Relaxed structures from a DFT study of the reaction OH* → H* + O* on Rh(111) precovered with 7.9 O per nm²

They can include metastable forms and reference structures, such as a clean host or a free molecule. Learned potentials proposed many of the starting structures, and made any amorphous part.

A slab (O8Rh64), relaxed in rev-vdW-DF2 with the first 32 atoms held:
72
Lattice="10.7803 0 0 -5.3901 9.336 0 0 0 22.5" pbc="T T F"
Rh 0 1.556 6
Rh 2.695 1.556 6
Rh 5.39 1.556 6
Rh 8.085 1.556 6
Rh -1.347 3.89 6
Rh 1.347 3.89 6
Rh 4.043 3.89 6
Rh 6.738 3.89 6
Rh -2.695 6.224 6
Rh 0 6.224 6
Rh 2.695 6.224 6
Rh 5.39 6.224 6
Rh -4.043 8.558 6
Rh -1.348 8.558 6
Rh 1.348 8.558 6
Rh 4.043 8.558 6
Rh 1.347 0.778 8.2
Rh 4.043 0.778 8.2
Rh 6.738 0.778 8.2
Rh 9.433 0.778 8.2
Rh 0 3.112 8.2
Rh 2.695 3.112 8.2
Rh 5.39 3.112 8.2
Rh 8.085 3.112 8.2
Rh -1.347 5.446 8.2
Rh 1.347 5.446 8.2
Rh 4.043 5.446 8.2
Rh 6.738 5.446 8.2
Rh -2.695 7.78 8.2
Rh 0 7.78 8.2
Rh 2.695 7.78 8.2
Rh 5.39 7.78 8.2
Rh 8.089 0.006 10.335
Rh 0.001 4.666 10.335
Rh 5.386 4.663 10.334
Rh 8.084 4.668 10.335
Rh -2.696 9.329 10.345
Rh -1.345 2.337 10.376
Rh 1.358 2.341 10.38
Rh 4.041 2.33 10.396
Rh 6.729 2.346 10.384
Rh 2.691 4.672 10.361
Rh -4.041 7.005 10.403
Rh -1.346 7.006 10.408
Rh 1.346 7.008 10.414
Rh 4.045 6.996 10.387
Rh 0.007 9.328 10.373
Rh 5.379 9.33 10.361
Rh -0.055 1.594 12.571
Rh 8.128 1.654 12.582
Rh -1.351 3.853 12.593
Rh 1.33 3.885 12.579
Rh 4.033 3.868 12.583
Rh 6.737 3.914 12.578
Rh -4.094 8.595 12.592
Rh -1.348 8.569 12.61
Rh 4.054 8.592 12.575
Rh 2.666 1.617 12.668
Rh 5.378 1.649 12.656
Rh -2.703 6.3 12.671
Rh -0.027 6.27 12.67
Rh 5.43 6.264 12.659
Rh 1.36 8.607 12.686
Rh 2.689 6.257 12.757
O 4.032 0.745 13.849
O 1.232 0.789 13.848
O 6.815 0.93 13.839
O -1.37 5.372 13.835
O 4.093 5.351 13.837
O 1.29 5.352 13.86
O 6.754 5.407 13.863
O 2.788 7.918 13.886
